Relaxed structures from a DFT study of these cases:
- rutile TiO2 with 4 Sn for Ti in 8 formula units; one quasi-random cell, stress-free
- anatase TiO2 with 4 Sn for Ti in 8 formula units; one quasi-random cell, stress-free
- α-PbO2-type TiO2 with 4 Sn for Ti in 8 formula units; one quasi-random cell, stress-free
- brookite TiO2 with 4 Sn for Ti in 8 formula units; one quasi-random cell, stress-free
- rutile SnO2; stress-free

They can include metastable forms, forms that only their symmetry keeps from distorting, and reference structures, such as a clean host or a free molecule. Many lattices were held, and may come from another functional. Learned potentials proposed many of the starting structures, and made any amorphous part.

A crystal, started in the rutile structure (SnTiO4), relaxed in PBEsol with the lattice free:
{"group": "Cm", "cell": {"a": 13.992, "b": 6.614, "c": 6.66, "beta": 118.37}, "sites": [["O", "2a", 0.0015, 0.5, 0.8071], ["O", "2a", 0.0029, 0.5, 0.1868], ["O", "2a", 0.2508, 0.5, 0.4344], ["O", "2a", 0.2526, 0.5, 0.0637], ["O", "2a", 0.2571, 0, 0.5631], ["O", "2a", 0.2576, 0, 0.9469], ["O", "2a", 0.4936, 0.5, 0.2957], ["O", "2a", 0.4945, 0.5, 0.6817], ["O", "4b", 0.1191, 0.3094, 0.6162], ["O", "4b", 0.1274, 0.204, 0.1235], ["O", "4b", 0.3751, 0.2955, 0.8713], ["O", "4b", 0.3846, 0.199, 0.382], ["Sn", "2a", 0.0007, 0, 0.9936], ["Sn", "2a", 0.1254, 0, 0.6206], ["Sn", "2a", 0.2497, 0.5, 0.7481], ["Sn", "2a", 0.2548, 0, 0.2539], ["Ti", "2a", 0.1254, 0.5, 0.1379], ["Ti", "2a", 0.3728, 0.5, 0.3618], ["Ti", "2a", 0.3827, 0, 0.8901], ["Ti", "2a", 0.498, 0, 0.5221]]}

A crystal, started in the rutile structure (SnTiO4), relaxed in r2SCAN+rVV10 with the lattice free:
{"group": "Cm", "cell": {"a": 13.981, "b": 6.594, "c": 6.629, "beta": 118.26}, "sites": [["O", "2a", 0.0017, 0.5, 0.8064], ["O", "2a", 0.0027, 0.5, 0.1889], ["O", "2a", 0.2508, 0.5, 0.4357], ["O", "2a", 0.2523, 0.5, 0.063], ["O", "2a", 0.2566, 0, 0.5621], ["O", "2a", 0.2569, 0, 0.947], ["O", "2a", 0.4944, 0.5, 0.2967], ["O", "2a", 0.495, 0.5, 0.6834], ["O", "4b", 0.1198, 0.3087, 0.6171], ["O", "4b", 0.1273, 0.2033, 0.1238], ["O", "4b", 0.3751, 0.2959, 0.8717], ["O", "4b", 0.384, 0.1989, 0.3813], ["Sn", "2a", 0.0006, 0, 0.9947], ["Sn", "2a", 0.1254, 0, 0.6212], ["Sn", "2a", 0.2498, 0.5, 0.7484], ["Sn", "2a", 0.2546, 0, 0.2535], ["Ti", "2a", 0.1253, 0.5, 0.1357], ["Ti", "2a", 0.3732, 0.5, 0.364], ["Ti", "2a", 0.3823, 0, 0.888], ["Ti", "2a", 0.4986, 0, 0.5172]]}

A crystal, started in the rutile structure (SnTiO4), relaxed in LDA with the lattice free:
{"group": "Cm", "cell": {"a": 13.884, "b": 6.562, "c": 6.583, "beta": 118.27}, "sites": [["O", "2a", 0.0021, 0.5, 0.8076], ["O", "2a", 0.0028, 0.5, 0.1905], ["O", "2a", 0.251, 0.5, 0.4353], ["O", "2a", 0.2517, 0.5, 0.063], ["O", "2a", 0.2576, 0, 0.5635], ["O", "2a", 0.2576, 0, 0.9472], ["O", "2a", 0.4937, 0.5, 0.2969], ["O", "2a", 0.4942, 0.5, 0.6827], ["O", "4b", 0.1191, 0.309, 0.6164], ["O", "4b", 0.1274, 0.2042, 0.1243], ["O", "4b", 0.3751, 0.2951, 0.8721], ["O", "4b", 0.3847, 0.1996, 0.3821], ["Sn", "2a", 0.0007, 0, 0.9955], ["Sn", "2a", 0.1255, 0, 0.6215], ["Sn", "2a", 0.2498, 0.5, 0.7482], ["Sn", "2a", 0.2549, 0, 0.2535], ["Ti", "2a", 0.1247, 0.5, 0.1326], ["Ti", "2a", 0.3724, 0.5, 0.3648], ["Ti", "2a", 0.3835, 0, 0.8879], ["Ti", "2a", 0.4981, 0, 0.5131]]}

A crystal, started in the columbite structure (16 O, 4 Sn and 4 Ti atoms), relaxed in PBEsol with the lattice free:
24
Lattice="0.0201 -0.0001 5.0458 4.6354 5.6305 0.0184 -4.6723 5.6611 -0.0187" pbc="T T T"
O -1.368 7.896 0.342
O -1.279 2.268 0.429
O -1.092 4.976 0.385
O 3.512 4.969 0.467
Sn 0.023 0.976 1.247
Ti -2.29 3.836 1.263
Ti 2.281 3.753 1.29
Sn -0.054 6.608 1.268
O -3.541 5.011 2.042
O 1.224 7.918 2.124
O 1.302 2.243 2.164
O 1.039 4.967 2.182
O -1.248 3.534 2.891
O 3.567 6.23 2.945
O -1.344 9.079 2.864
O -1.129 6.32 2.995
Ti -2.284 7.523 3.747
Ti 0.068 4.6 3.81
Sn 2.296 7.538 3.803
Sn -0.023 10.319 3.781
O 1.013 6.204 4.615
O -3.558 6.34 4.553
O 1.236 3.494 4.685
O 1.262 9.092 4.743

A crystal, started in the columbite structure (16 O, 4 Sn and 4 Ti atoms), loosely relaxed in r2SCAN+rVV10 with the lattice free:
24
Lattice="0.0201 0.0003 5.0445 4.6243 5.6175 0.0189 -4.6577 5.6452 -0.0183" pbc="T T T"
O -1.354 7.872 0.343
O -1.274 2.253 0.428
O -1.092 4.967 0.389
O 3.506 4.963 0.465
Sn 0.022 0.969 1.249
Ti 2.279 3.747 1.29
Ti -2.289 3.818 1.262
Sn -0.051 6.589 1.267
O -3.533 4.998 2.046
O 1.225 7.888 2.124
O 1.295 2.233 2.163
O 1.041 4.961 2.174
O -1.242 3.52 2.896
O 3.562 6.221 2.948
O -1.329 9.058 2.865
O -1.122 6.301 2.99
Ti -2.279 7.503 3.748
Ti 0.064 4.597 3.81
Sn 2.294 7.523 3.803
Sn -0.021 10.297 3.781
O 1.017 6.197 4.617
O -3.548 6.319 4.558
O 1.231 3.484 4.68
O 1.257 9.071 4.735

A crystal, started in the columbite structure (16 O, 4 Sn and 4 Ti atoms), loosely relaxed in LDA with the lattice free:
24
Lattice="0.021 -0.0003 5.0072 4.6026 5.5803 0.019 -4.6329 5.6054 -0.0198" pbc="T T T"
O -1.35 7.825 0.341
O -1.266 2.249 0.424
O -1.079 4.932 0.38
O 3.488 4.93 0.463
Sn 0.026 0.969 1.237
Ti 2.264 3.724 1.276
Ti -2.271 3.797 1.253
Sn -0.051 6.55 1.26
O -3.511 4.965 2.024
O 1.293 2.224 2.149
O 1.219 7.848 2.108
O 1.035 4.926 2.164
O -1.324 8.988 2.839
O -1.236 3.495 2.868
O 3.544 6.171 2.922
O -1.112 6.25 2.979
Ti -2.266 7.457 3.72
Sn -0.017 10.217 3.75
Ti 0.062 4.56 3.78
Sn 2.283 7.464 3.774
O -3.525 6.275 4.514
O 1.232 3.454 4.649
O 1.012 6.142 4.582
O 1.257 9.003 4.709

A crystal, started in the brookite structure (16 O, 4 Sn and 4 Ti atoms), relaxed in PBEsol with the lattice free:
24
Lattice="-0.0044 -0.0409 5.3156 0.0104 5.5848 -0.0436 -9.4522 -0.0176 0.0077" pbc="T T T"
O -7.223 2.186 0.099
O -6.807 4.882 0.088
Sn -3.541 2.146 0.668
Sn -1.2 5.018 0.663
O -4.902 3.611 0.849
O -9.282 0.895 0.851
O -0.011 3.594 1.645
O -4.64 0.709 1.705
Ti -8.178 2.21 1.811
Ti -5.935 4.915 1.819
O -2.569 1.962 2.439
O -2.261 4.847 2.417
O -7.208 0.57 2.652
O -6.87 3.359 2.771
Ti -3.603 0.413 3.32
Sn -1.24 3.235 3.31
O -9.251 1.807 3.402
O -4.844 4.662 3.509
O -4.692 1.879 4.246
O -0.082 4.614 4.294
Sn -8.139 0.48 4.474
Ti -5.957 3.271 4.455
O -2.599 0.548 5.004
O -2.196 3.356 5.108

A crystal, started in the brookite structure (16 O, 4 Sn and 4 Ti atoms), loosely relaxed in r2SCAN+rVV10 with the lattice free:
24
Lattice="-0.0038 -0.0386 5.3054 0.0073 5.5746 -0.0412 -9.4248 -0.0123 0.0068" pbc="T T T"
O -7.199 2.176 0.098
O -6.803 4.875 0.089
Sn -3.529 2.143 0.666
Sn -1.201 5.005 0.661
O -9.263 0.895 0.854
O -4.882 3.605 0.851
O -0.018 3.591 1.637
O -4.627 0.715 1.69
Ti -8.162 2.208 1.81
Ti -5.922 4.914 1.812
O -2.552 1.968 2.429
O -2.253 4.839 2.411
O -7.187 0.574 2.655
O -6.86 3.36 2.768
Ti -3.585 0.42 3.315
Sn -1.236 3.236 3.306
O -9.233 1.814 3.411
O -4.826 4.655 3.505
O -4.674 1.875 4.237
O -0.084 4.612 4.28
Sn -8.12 0.487 4.466
Ti -5.939 3.269 4.451
O -2.581 0.552 4.997
O -2.194 3.352 5.096

A crystal, started in the brookite structure (16 O, 4 Sn and 4 Ti atoms), loosely relaxed in LDA with the lattice free:
24
Lattice="-0.004 -0.0399 5.2727 0.0101 5.5356 -0.0425 -9.381 -0.0171 0.0071" pbc="T T T"
O -7.168 2.166 0.094
O -6.756 4.839 0.084
Sn -3.516 2.128 0.666
Sn -1.191 4.976 0.666
O -9.213 0.891 0.843
O -4.866 3.581 0.842
O -0.012 3.567 1.634
O -4.605 0.705 1.689
Ti -8.113 2.194 1.79
Ti -5.891 4.873 1.803
O -2.547 1.94 2.424
O -2.247 4.8 2.404
O -7.153 0.571 2.623
O -6.821 3.334 2.744
Ti -3.573 0.412 3.298
Sn -1.23 3.203 3.29
O -9.183 1.789 3.374
O -4.811 4.618 3.482
O -4.655 1.859 4.208
O -0.081 4.572 4.261
Sn -8.078 0.475 4.433
Ti -5.91 3.247 4.413
O -2.577 0.543 4.966
O -2.18 3.326 5.074
